Relaxed structures: Fm-3m LiI(100) on Fm-3m PbS(100)

5 cells of LiI(100) on 5 of PbS(100), with [03-1] along [01-3]; the film is strained by −0.4% and −0.4% in the plane and +0.5% along its normal. The learned potential PET-MAD placed the film on the substrate, for up to three pairs of terminations. DFT then relaxed up to 6 Å on each side of the interface, with the rest of the substrate held and the rest of the film rigid, and the same atoms of each slab alone.

The interface (35 I, 35 Li, 40 Pb and 40 S atoms), relaxed in r2SCAN+rVV10:
150
Lattice="4.2033 8.4066 0 -8.4066 4.2033 0 0 0 56" pbc="T T F"
Pb -2.097 2.104 6.887
S -8.4 4.211 6.933
S -4.197 4.211 6.933
S 0.006 4.211 6.933
Pb -6.3 6.307 6.887
Pb -2.097 6.307 6.887
Pb 2.106 6.307 6.887
S -4.197 8.414 6.933
S 0.006 8.414 6.933
Pb -2.097 10.511 6.887
S -2.096 2.099 9.664
Pb -4.201 4.201 9.708
Pb 0.003 4.201 9.708
S -6.3 6.302 9.664
S -2.096 6.302 9.664
S 2.107 6.302 9.664
Pb -4.201 8.404 9.708
Pb 0.003 8.404 9.708
S -2.096 10.505 9.664
Pb -4.201 12.607 9.708
S 0 0 12.817
Pb -2.102 2.102 12.817
S -4.203 4.203 12.817
S 0 4.203 12.817
Pb -6.305 6.305 12.817
Pb -2.102 6.305 12.817
Pb 2.102 6.305 12.817
S -4.203 8.407 12.817
S 0 8.407 12.817
Pb -2.102 10.508 12.817
Pb 0 0 15.789
S -2.102 2.102 15.789
Pb -4.203 4.203 15.789
Pb 0 4.203 15.789
S -6.305 6.305 15.789
S -2.102 6.305 15.789
S 2.102 6.305 15.789
Pb -4.203 8.407 15.789
Pb 0 8.407 15.789
S -2.102 10.508 15.789
S 0 0 18.761
Pb -2.102 2.102 18.761
S -4.203 4.203 18.761
S 0 4.203 18.761
Pb -6.305 6.305 18.761
Pb -2.102 6.305 18.761
Pb 2.102 6.305 18.761
S -4.203 8.407 18.761
S 0 8.407 18.761
Pb -2.102 10.508 18.761
Pb 0 0 21.733
S -2.102 2.102 21.733
Pb -4.203 4.203 21.733
Pb 0 4.203 21.733
S -6.305 6.305 21.733
S -2.102 6.305 21.733
S 2.102 6.305 21.733
Pb -4.203 8.407 21.733
Pb 0 8.407 21.733
S -2.102 10.508 21.733
Pb -2.099 2.1 24.798
S -0.001 4.194 24.752
Pb -6.315 6.302 24.803
Pb -2.098 6.292 24.798
Pb 2.094 6.291 24.802
Pb -2.104 10.499 24.826
S -4.219 4.178 24.867
S -4.194 8.411 24.87
S -0.016 8.41 24.861
S -4.19 12.587 24.875
S -2.084 2.091 27.566
Pb -0.007 4.194 27.606
S -6.306 6.309 27.575
S -2.101 6.273 27.563
S 2.084 6.292 27.571
Pb -4.214 4.238 27.666
Pb -4.205 8.364 27.664
Pb 0.035 8.401 27.661
Pb 4.161 8.394 27.669
S -2.102 10.49 27.784
Li -2.101 10.449 30.302
I 0.005 4.101 31.093
I -5.863 4.915 31.128
I -2.531 7.497 31.133
I 0.819 9.967 31.126
I -5.004 10.838 31.132
Li -0.485 1.159 31.421
Li -2.933 4.593 31.42
Li 0.49 7.047 31.412
Li -5.453 7.822 31.414
Li -5.888 4.854 34.127
Li -2.502 7.548 34.113
Li 0.762 9.992 34.12
Li -4.95 10.808 34.118
I -0.426 1.17 34.202
Li 0.008 4.099 34.228
I -2.921 4.53 34.202
I 0.442 7.025 34.2
I -5.473 7.866 34.201
I -2.093 10.405 34.238
Li -0.411 1.153 37.187
I 0.009 4.095 37.187
Li -2.933 4.515 37.187
I -5.875 4.936 37.187
Li 0.43 7.037 37.187
I -2.513 7.458 37.187
Li -5.455 7.878 37.187
I 0.85 9.98 37.187
Li -2.092 10.4 37.187
I -5.035 10.82 37.187
I -0.411 1.153 40.187
Li 0.009 4.095 40.187
I -2.933 4.515 40.187
Li -5.875 4.936 40.187
I 0.43 7.037 40.187
Li -2.513 7.458 40.187
I -5.455 7.878 40.187
Li 0.85 9.98 40.187
I -2.092 10.4 40.187
Li -5.035 10.82 40.187
Li -0.411 1.153 43.186
I 0.009 4.095 43.186
Li -2.933 4.515 43.186
I -5.875 4.936 43.186
Li 0.43 7.037 43.186
I -2.513 7.458 43.186
Li -5.455 7.878 43.186
I 0.85 9.98 43.186
Li -2.092 10.4 43.186
I -5.035 10.82 43.186
I -0.405 1.153 46.112
I -2.927 4.515 46.112
I 0.436 7.037 46.112
I -5.449 7.878 46.112
I -2.086 10.4 46.112
Li 0.025 4.105 46.244
Li -5.86 4.945 46.244
Li -2.497 7.467 46.244
Li 0.866 9.989 46.244
Li -5.019 10.83 46.244
Li -0.41 1.158 48.909
Li -2.932 4.52 48.909
Li 0.431 7.042 48.909
Li -5.454 7.883 48.909
Li -2.091 10.405 48.909
I 0.011 4.095 49.179
I -5.873 4.935 49.179
I -2.51 7.457 49.179
I 0.852 9.979 49.179
I -5.032 10.82 49.179

The strained slab of Fm-3m LiI(100) alone (35 I and 35 Li atoms), relaxed in r2SCAN+rVV10:
70
Lattice="4.2033 8.4066 0 -8.4066 4.2033 0 0 0 32" pbc="T T F"
I 0.01 4.085 7.007
I -5.874 4.924 7
I -2.511 7.446 7
I 0.851 9.969 7
I -5.033 10.809 7.001
Li -0.425 1.159 7.282
Li -2.932 4.526 7.282
Li 0.436 7.03 7.282
Li -5.466 7.867 7.282
Li -2.095 10.398 7.285
Li 0.009 4.088 9.948
Li -5.875 4.928 9.928
Li -2.513 7.454 9.927
Li 0.844 9.974 9.925
Li -5.034 10.815 9.925
I -0.409 1.142 10.079
I -2.934 4.503 10.079
I 0.427 7.028 10.079
I -5.454 7.87 10.079
I -2.092 10.391 10.076
Li -0.414 1.142 13.007
I 0.006 4.085 13.007
Li -2.936 4.505 13.007
I -5.878 4.925 13.007
Li 0.427 7.027 13.007
I -2.516 7.447 13.007
Li -5.458 7.868 13.007
I 0.847 9.969 13.007
Li -2.095 10.389 13.007
I -5.038 10.81 13.007
I -0.414 1.142 16.007
Li 0.006 4.085 16.007
I -2.936 4.505 16.007
Li -5.878 4.925 16.007
I 0.427 7.027 16.007
Li -2.516 7.447 16.007
I -5.458 7.868 16.007
Li 0.847 9.969 16.007
I -2.095 10.389 16.007
Li -5.038 10.81 16.007
Li -0.414 1.142 19.007
I 0.006 4.085 19.007
Li -2.936 4.505 19.007
I -5.878 4.925 19.007
Li 0.427 7.027 19.007
I -2.516 7.447 19.007
Li -5.458 7.868 19.007
I 0.847 9.969 19.007
Li -2.095 10.389 19.007
I -5.038 10.81 19.007
I -0.408 1.142 21.932
I -2.93 4.505 21.932
I 0.433 7.027 21.932
I -5.452 7.868 21.932
I -2.089 10.389 21.932
Li 0.022 4.094 22.065
Li -5.863 4.935 22.065
Li -2.5 7.457 22.065
Li 0.863 9.979 22.065
Li -5.022 10.819 22.065
Li -0.413 1.147 24.73
Li -2.935 4.51 24.73
Li 0.428 7.032 24.73
Li -5.457 7.872 24.73
Li -2.094 10.395 24.73
I 0.009 4.084 25
I -5.876 4.925 25
I -2.513 7.447 25
I 0.849 9.969 25
I -5.035 10.809 25
